Relaxed structures from a DFT study of an N vacancy in a stack of amorphous SiO2 between TiN(001) electrodes with 1.7 more O per nm²

They can include metastable forms and reference structures, such as a clean host or a free molecule. Learned potentials proposed many of the starting structures, and made any amorphous part.

A periodic cell (N64O92Si44Ti65), relaxed in r2SCAN:
265
Lattice="10.79 0 0 0 10.79 0 -0.142 -1.2255 29.3194" pbc="T T T"
N 3.227 2.691 0.041
N 4.895 5.165 0.031
N 2.387 6.883 0.024
Ti 4.437 7.307 0.045
N 4 9.328 0.033
N 1.544 0.208 0.101
Ti 3.622 0.564 0.085
N 5.743 1.026 0.111
Ti 7.815 1.391 0.111
N 9.919 1.86 0.105
Ti 9.559 3.953 0.082
N 0.771 4.349 0.052
N 9.029 6.029 0.148
N 6.579 7.698 0.101
N 10.683 8.517 0.13
N 8.243 10.174 0.05
Ti 1.188 2.281 0.196
Ti 2.812 4.76 0.155
Ti 8.637 8.112 0.211
Ti 10.281 10.604 0.218
N 3.663 0.618 2.134
Ti 3.307 2.688 2.149
N 5.335 3.115 2.108
N 2.831 4.776 2.13
Ti 4.954 5.165 2.139
N 6.974 5.592 2.126
N 4.475 7.251 2.127
N 1.992 8.92 2.147
Ti 4.033 9.335 2.14
N 6.134 9.751 2.136
Ti 1.591 0.143 2.192
Ti 5.74 1.057 2.163
N 7.799 1.468 2.153
Ti 9.847 1.909 2.218
N 1.177 2.282 2.155
Ti 7.369 3.525 2.164
N 9.448 3.941 2.159
Ti 0.714 4.401 2.176
Ti 9.016 5.964 2.202
N 0.329 6.431 2.151
Ti 2.416 6.905 2.157
Ti 6.515 7.651 2.17
N 8.63 8.091 2.182
Ti 10.768 8.475 2.213
Ti 8.198 10.194 2.189
N 10.288 10.585 2.187
Ti 3.681 0.623 4.217
Ti 2.829 4.782 4.242
N 1.592 0.199 4.288
N 5.729 1.031 4.269
Ti 7.803 1.393 4.31
N 9.882 1.873 4.305
Ti 1.175 2.277 4.296
N 3.251 2.698 4.253
Ti 5.258 3.109 4.312
Ti 9.525 3.967 4.276
N 0.75 4.364 4.285
N 4.896 5.186 4.257
Ti 6.955 5.658 4.277
N 9.045 6.02 4.297
Ti 0.321 6.432 4.298
N 2.398 6.856 4.275
Ti 4.486 7.25 4.263
N 6.552 7.678 4.278
Ti 8.629 8.08 4.302
N 10.716 8.495 4.292
N 4.067 9.335 4.275
Ti 6.143 9.748 4.283
N 8.21 10.16 4.289
Ti 10.288 10.573 4.285
Ti 1.997 8.92 4.356
Ti 9.857 1.895 6.319
Ti 3.236 2.677 6.346
N 10.292 -0.207 6.421
Ti 1.616 0.186 6.401
N 3.668 0.635 6.432
Ti 5.729 1.048 6.368
N 7.803 1.466 6.425
N 1.159 2.28 6.375
N 5.329 3.125 6.389
Ti 0.679 4.372 6.403
N 2.824 4.778 6.401
Ti 4.955 5.195 6.365
Ti 9.013 5.942 6.395
Ti 2.426 6.868 6.389
N 4.479 7.266 6.423
Ti 6.534 7.642 6.389
N 8.631 8.078 6.413
Ti 10.73 8.478 6.391
N 2.004 8.919 6.434
Ti 4.071 9.379 6.401
N 6.146 9.752 6.411
Ti 8.197 10.192 6.387
Ti 7.436 3.559 6.502
N 9.462 3.922 6.487
N 6.973 5.598 6.452
N 0.328 6.422 6.452
Ti 7.738 1.43 8.422
Ti 1.268 2.286 8.384
N 3.224 2.732 8.39
Ti 5.281 3.135 8.369
Ti 2.837 4.768 8.407
Ti 8.618 8.057 8.397
Ti 10.265 10.426 8.433
N 1.601 0.197 8.476
N 5.747 1.062 8.506
N 7.376 3.535 8.549
N 0.743 4.304 8.451
N 4.873 5.201 8.517
N 9.033 6.027 8.538
N 2.446 6.846 8.489
Ti 4.475 7.27 8.458
N 6.544 7.682 8.454
N 10.704 8.476 8.54
Ti 2.016 8.945 8.455
N 4.066 9.396 8.485
N 8.237 10.146 8.474
Ti 0.367 6.432 8.639
Ti 6.165 9.758 8.567
Ti 3.705 0.701 8.713
Ti 6.909 5.641 8.736
Ti 9.402 4.083 8.809
N 9.827 1.765 9.02
O 6.336 9.635 10.435
O 1.157 2.081 10.519
O 0.631 6.076 10.465
O 3.65 1.42 10.573
Si 10.43 1.454 10.592
O 6.824 5.843 10.613
O 10.5 -0.22 10.674
O 9.345 4.142 10.718
O 2.654 4.088 10.862
O 4.172 8.035 10.895
O 1.767 8.778 10.919
Si 2.614 2.445 11.234
Si 1.533 5.204 11.454
Si 5.446 8.936 11.522
Si 0.669 9.71 11.701
O 8.546 7.538 11.78
Si 2.84 7.859 11.825
Si 7.163 6.647 11.94
O 9.863 2.013 11.995
Si 9.887 3.66 12.153
O 2.469 6.335 12.155
O 0.584 4.3 12.403
O 6.109 7.773 12.407
O 1.414 0.034 12.545
O 4.916 10.081 12.533
O 10.691 8.717 12.67
O 2.522 2.279 12.86
Si 9.364 7.947 13.12
O 7.292 5.726 13.271
O 3.019 8.543 13.284
O 9.11 3.958 13.544
Si 2.032 0.974 13.699
Si 4.069 9.667 13.839
O 9.732 6.543 13.852
Si 8.61 5.377 14.13
O 8.57 8.926 14.148
O 3.273 0.178 14.377
O 0.898 1.226 14.819
O 5.038 9.031 14.945
O 8.322 5.423 15.722
Si 8.734 9.24 15.742
O 9.997 -0.527 15.97
Si 0.424 0.55 16.231
O 7.239 9.691 16.299
O 9.213 7.861 16.434
Si 5.665 9.177 16.424
Si 9.115 6.305 16.839
O 1.834 0.074 16.914
O 10.541 5.579 17.074
O 4.546 -0.682 17.198
O 10.536 1.661 17.173
O 5.699 7.72 17.157
Si 3.029 -0.549 17.833
O 2.398 8.763 18.105
O 1.887 6.083 18.348
O 8.407 6.321 18.287
Si 0.524 5.206 18.457
O 0.583 3.598 18.644
Si 10.548 2.193 18.694
Si 5.6 7.317 18.728
O 6.066 5.769 18.954
Si 2.53 7.428 18.994
O 3.297 0.352 19.171
O 9 2.273 19.217
O 4.092 7.24 19.269
O 6.311 8.583 19.504
O 0.547 1.133 19.628
O 6.909 0.52 19.729
O 10.456 5.7 19.754
Si 8.942 6.253 19.815
O 6.65 3.171 19.944
Si 7.691 1.913 20.129
Si 6.47 4.778 20.184
O 1.838 7.712 20.437
O 8.972 7.713 20.445
Si 6.374 9.92 20.452
O 7.938 5.296 20.655
Si 3.484 0.267 20.792
O 10.149 -0.839 20.915
O 2.468 5.174 20.936
O 4.857 -0.609 21.032
Si 0.514 0.294 21.015
O 2.016 -0.28 21.303
O 5.299 5.018 21.269
Si 9.023 8.932 21.483
O 3.687 1.645 21.65
Si 2.012 6.626 21.617
O 7.528 9.576 21.561
O 8.194 1.7 21.669
Si 3.828 5.171 21.889
O 0.023 1.297 22.186
O 0.707 6.654 22.515
O 3.432 6.666 22.481
Si 9.36 1.656 22.803
O 3.637 3.999 22.947
O 9.509 8.393 22.931
Si 3.685 2.399 23.096
O 9.142 5.823 23.167
O 9.51 3.157 23.375
Si 10.213 7.013 23.415
O 7.098 4.088 23.697
O 5.144 2.156 23.818
O 2.329 2.068 23.938
Si 8.678 4.451 23.878
O 9.046 0.557 23.983
Si 6.124 3.156 24.632
O -0.026 7.192 24.926
O 1.786 9.203 25.048
O 3.883 0.128 25.104
Si 1.443 2.175 25.291
O 0.317 1.028 25.45
O 9.068 4.713 25.417
Si 9.703 0.21 25.452
O 0.678 3.572 25.524
O 5.143 4.153 25.46
O 4.149 8.236 25.519
O 7.139 2.409 25.648
O 6.298 6.591 25.573
Si 3.228 9.53 25.675
Si 0.563 8.417 25.818
O 10.109 9.484 25.872
Si 10.216 4.154 26.392
Si 5.802 5.26 26.419
Si 5.298 7.571 26.42
O 2.499 1.962 26.518
O 8.623 0.614 26.61
Si 3.748 0.922 26.563
Si 7.963 2.081 27.002
O 3.243 -0.564 27.231
O 5 1.58 27.249
O 9.395 2.949 27.205
O 4.646 6.194 27.222
O 1.225 7.961 27.215
O 6.887 4.613 27.368
O -0.019 5.223 27.415
O 5.994 8.601 27.386
N 7.375 2.12 28.638
Ti 1.718 7.719 29.044
Ti 5.115 1.855 29.168
Ti 6.839 4.476 29.268
Ti 0.186 5.232 29.275
Ti 6.058 8.531 29.288
